Relaxed structures from a DFT study of HfI4 adsorbed on bare Cu(111)

They can include metastable forms and reference structures, such as a clean host or a free molecule. Learned potentials proposed many of the starting structures, and made any amorphous part.

A slab (Cu64HfI4), relaxed in r2SCAN+rVV10 with the first 32 atoms held:
69
Lattice="10.07 0 0 -5.035 8.7209 0 0 0 27" pbc="T T F"
Cu 0 1.454 5
Cu 2.518 1.454 5
Cu 5.035 1.454 5
Cu 7.553 1.454 5
Cu -1.259 3.634 5
Cu 1.259 3.634 5
Cu 3.776 3.634 5
Cu 6.294 3.634 5
Cu -2.518 5.814 5
Cu 0 5.814 5
Cu 2.518 5.814 5
Cu 5.035 5.814 5
Cu -3.776 7.994 5
Cu -1.259 7.994 5
Cu 1.259 7.994 5
Cu 3.776 7.994 5
Cu 1.259 0.727 7.056
Cu 3.776 0.727 7.056
Cu 6.294 0.727 7.056
Cu 8.811 0.727 7.056
Cu 0 2.907 7.056
Cu 2.518 2.907 7.056
Cu 5.035 2.907 7.056
Cu 7.553 2.907 7.056
Cu -1.259 5.087 7.056
Cu 1.259 5.087 7.056
Cu 3.776 5.087 7.056
Cu 6.294 5.087 7.056
Cu -2.518 7.267 7.056
Cu 0 7.267 7.056
Cu 2.518 7.267 7.056
Cu 5.035 7.267 7.056
Cu 3.777 6.584 9.04
Cu 2.476 0.02 9.102
Cu 5.013 0.024 9.118
Cu 7.517 0.003 9.144
Cu 10.035 0.018 9.104
Cu 1.221 2.205 9.107
Cu 3.748 2.211 9.118
Cu 6.257 2.199 9.099
Cu 8.779 2.206 9.104
Cu 2.481 4.333 9.066
Cu -0.028 4.381 9.106
Cu 4.988 4.388 9.13
Cu 7.526 4.379 9.105
Cu -1.287 6.561 9.11
Cu 1.186 6.584 9.057
Cu 6.256 6.568 9.105
Cu 2.473 5.848 10.878
Cu -0.05 1.487 11.1
Cu 2.473 1.48 11.12
Cu 4.994 1.49 11.123
Cu 7.503 1.492 11.125
Cu 6.256 3.663 11.131
Cu -2.563 5.843 11.107
Cu -1.315 8.03 11.127
Cu -1.319 3.654 11.16
Cu 1.216 3.661 11.177
Cu -0.044 5.848 11.164
Cu 4.984 5.854 11.157
Cu -3.808 8.036 11.161
Cu 3.733 8.019 11.183
Cu 3.727 3.676 11.256
Cu 1.21 8.015 11.261
Hf 2.488 5.881 13.273
I 0.044 4.342 13.667
I 4.922 7.417 13.686
I 3.928 3.562 14.008
I 1.029 8.189 14.007

A slab (Cu64HfI4), relaxed in r2SCAN+rVV10 with the first 32 atoms held:
69
Lattice="10.07 0 0 -5.035 8.7209 0 0 0 27" pbc="T T F"
Cu 0 1.454 5
Cu 2.518 1.454 5
Cu 5.035 1.454 5
Cu 7.553 1.454 5
Cu -1.259 3.634 5
Cu 1.259 3.634 5
Cu 3.776 3.634 5
Cu 6.294 3.634 5
Cu -2.518 5.814 5
Cu 0 5.814 5
Cu 2.518 5.814 5
Cu 5.035 5.814 5
Cu -3.776 7.994 5
Cu -1.259 7.994 5
Cu 1.259 7.994 5
Cu 3.776 7.994 5
Cu 1.259 0.727 7.056
Cu 3.776 0.727 7.056
Cu 6.294 0.727 7.056
Cu 8.811 0.727 7.056
Cu 0 2.907 7.056
Cu 2.518 2.907 7.056
Cu 5.035 2.907 7.056
Cu 7.553 2.907 7.056
Cu -1.259 5.087 7.056
Cu 1.259 5.087 7.056
Cu 3.776 5.087 7.056
Cu 6.294 5.087 7.056
Cu -2.518 7.267 7.056
Cu 0 7.267 7.056
Cu 2.518 7.267 7.056
Cu 5.035 7.267 7.056
Cu -0.066 4.402 9.046
Cu 2.52 4.4 9.046
Cu 2.488 0.026 9.108
Cu 4.997 0.024 9.107
Cu 7.522 0.015 9.1
Cu 10.029 0.029 9.121
Cu 1.221 2.158 9.074
Cu 3.742 2.199 9.098
Cu 6.255 2.199 9.106
Cu 8.794 2.193 9.118
Cu 4.997 4.388 9.117
Cu 7.52 4.383 9.098
Cu 1.225 6.542 9.142
Cu -1.282 6.557 9.115
Cu 3.743 6.566 9.106
Cu 6.251 6.561 9.107
Cu 1.203 3.675 10.896
Cu 7.499 1.479 11.13
Cu -1.311 3.669 11.125
Cu 3.727 3.659 11.136
Cu 6.26 3.663 11.111
Cu -2.579 5.843 11.135
Cu -3.823 8.023 11.118
Cu -1.31 8.022 11.115
Cu 1.209 8.031 11.116
Cu 3.725 8.041 11.122
Cu 2.466 1.482 11.175
Cu 5.003 1.48 11.164
Cu 2.474 5.827 11.185
Cu 4.999 5.85 11.175
Cu -0.046 1.502 11.252
Cu -0.059 5.832 11.252
Hf 1.478 3.951 13.276
I 3.67 2.1 13.698
I 3.468 6.051 13.715
I -0.302 1.839 13.959
I -0.492 5.871 13.96

A slab (Cu64HfI4), relaxed in rev-vdW-DF2 with the first 32 atoms held:
69
Lattice="10.204 0 0 -5.102 8.8369 0 0 0 27.3591" pbc="T T F"
Cu 0 1.473 5.066
Cu 2.551 1.473 5.066
Cu 5.102 1.473 5.066
Cu 7.653 1.473 5.066
Cu -1.276 3.682 5.066
Cu 1.276 3.682 5.066
Cu 3.826 3.682 5.066
Cu 6.378 3.682 5.066
Cu -2.551 5.891 5.066
Cu 0 5.891 5.066
Cu 2.551 5.891 5.066
Cu 5.102 5.891 5.066
Cu -3.826 8.1 5.066
Cu -1.276 8.1 5.066
Cu 1.276 8.1 5.066
Cu 3.826 8.1 5.066
Cu 1.276 0.737 7.15
Cu 3.826 0.737 7.15
Cu 6.378 0.737 7.15
Cu 8.928 0.737 7.15
Cu 0 2.946 7.15
Cu 2.551 2.946 7.15
Cu 5.102 2.946 7.15
Cu 7.653 2.946 7.15
Cu -1.276 5.155 7.15
Cu 1.276 5.155 7.15
Cu 3.826 5.155 7.15
Cu 6.378 5.155 7.15
Cu -2.551 7.364 7.15
Cu 0 7.364 7.15
Cu 2.552 7.364 7.15
Cu 5.102 7.364 7.15
Cu 2.527 0.023 9.233
Cu 7.617 0.02 9.225
Cu 10.164 0.021 9.22
Cu 1.247 2.241 9.236
Cu 3.791 2.227 9.218
Cu 6.347 2.233 9.22
Cu 8.89 2.235 9.228
Cu -0.036 4.392 9.188
Cu 2.507 4.439 9.234
Cu 5.074 4.438 9.221
Cu 7.627 4.438 9.226
Cu 6.35 6.647 9.231
Cu -1.349 6.67 9.172
Cu 1.278 6.673 9.156
Cu 3.793 6.656 9.222
Cu 5.069 0.003 9.263
Cu -0.043 5.93 11.022
Cu -0.043 1.5 11.268
Cu 2.507 1.512 11.269
Cu 5.052 1.512 11.269
Cu 7.604 1.508 11.25
Cu -1.316 3.711 11.332
Cu 3.791 3.713 11.282
Cu 6.317 3.702 11.293
Cu -2.594 5.922 11.307
Cu 2.5 5.926 11.277
Cu 5.056 5.918 11.261
Cu -3.885 8.133 11.279
Cu 1.23 8.118 11.34
Cu 3.793 8.136 11.308
Cu 1.232 3.728 11.391
Cu -1.329 8.122 11.392
Hf -0.006 6.112 13.443
I -2.317 4.398 13.876
I 2.271 7.847 13.912
I -1.662 8.308 14.145
I 1.621 3.904 14.156

A slab (Cu64HfI4), relaxed in vdW-DF2 with the first 32 atoms held:
69
Lattice="10.6168 0 0 -5.3084 9.1944 0 0 0 28.4661" pbc="T T F"
Cu 0 1.533 5.271
Cu 2.655 1.533 5.271
Cu 5.308 1.533 5.271
Cu 7.963 1.533 5.271
Cu -1.327 3.831 5.271
Cu 1.327 3.831 5.271
Cu 3.981 3.831 5.271
Cu 6.636 3.831 5.271
Cu -2.655 6.13 5.271
Cu 0 6.13 5.271
Cu 2.655 6.13 5.271
Cu 5.308 6.13 5.271
Cu -3.981 8.428 5.271
Cu -1.327 8.428 5.271
Cu 1.327 8.428 5.271
Cu 3.981 8.428 5.271
Cu 1.327 0.766 7.439
Cu 3.981 0.766 7.439
Cu 6.636 0.766 7.439
Cu 9.289 0.766 7.439
Cu 0 3.065 7.439
Cu 2.655 3.065 7.439
Cu 5.308 3.065 7.439
Cu 7.963 3.065 7.439
Cu -1.327 5.363 7.439
Cu 1.327 5.363 7.439
Cu 3.981 5.363 7.439
Cu 6.636 5.363 7.439
Cu -2.655 7.662 7.439
Cu 0 7.662 7.439
Cu 2.655 7.662 7.439
Cu 5.308 7.662 7.439
Cu 2.638 0.006 9.598
Cu 7.921 0.011 9.598
Cu 10.584 0.022 9.572
Cu 1.299 2.327 9.597
Cu 3.953 2.309 9.58
Cu 6.61 2.31 9.577
Cu 9.257 2.327 9.601
Cu -0.035 4.588 9.587
Cu 2.617 4.607 9.585
Cu 5.28 4.612 9.579
Cu 7.949 4.603 9.598
Cu -1.364 6.921 9.555
Cu 1.313 6.93 9.558
Cu 3.95 6.914 9.581
Cu 6.609 6.914 9.578
Cu -0.026 9.187 9.639
Cu -0.032 6.159 11.601
Cu -0.034 1.546 11.721
Cu 2.622 1.555 11.707
Cu 5.273 1.56 11.722
Cu 7.922 1.557 11.7
Cu 3.967 3.845 11.728
Cu 6.583 3.842 11.722
Cu 5.275 6.146 11.713
Cu -2.707 6.154 11.694
Cu 2.636 6.151 11.699
Cu -4.04 8.45 11.726
Cu 3.965 8.454 11.724
Cu 1.303 3.844 11.786
Cu -1.374 3.853 11.832
Cu -1.381 8.447 11.818
Cu 1.305 8.442 11.838
Hf 0.015 6.24 14.167
I -1.871 4.104 14.779
I 2.125 4.34 14.778
I -2.09 8.139 14.796
I 1.904 8.373 14.779
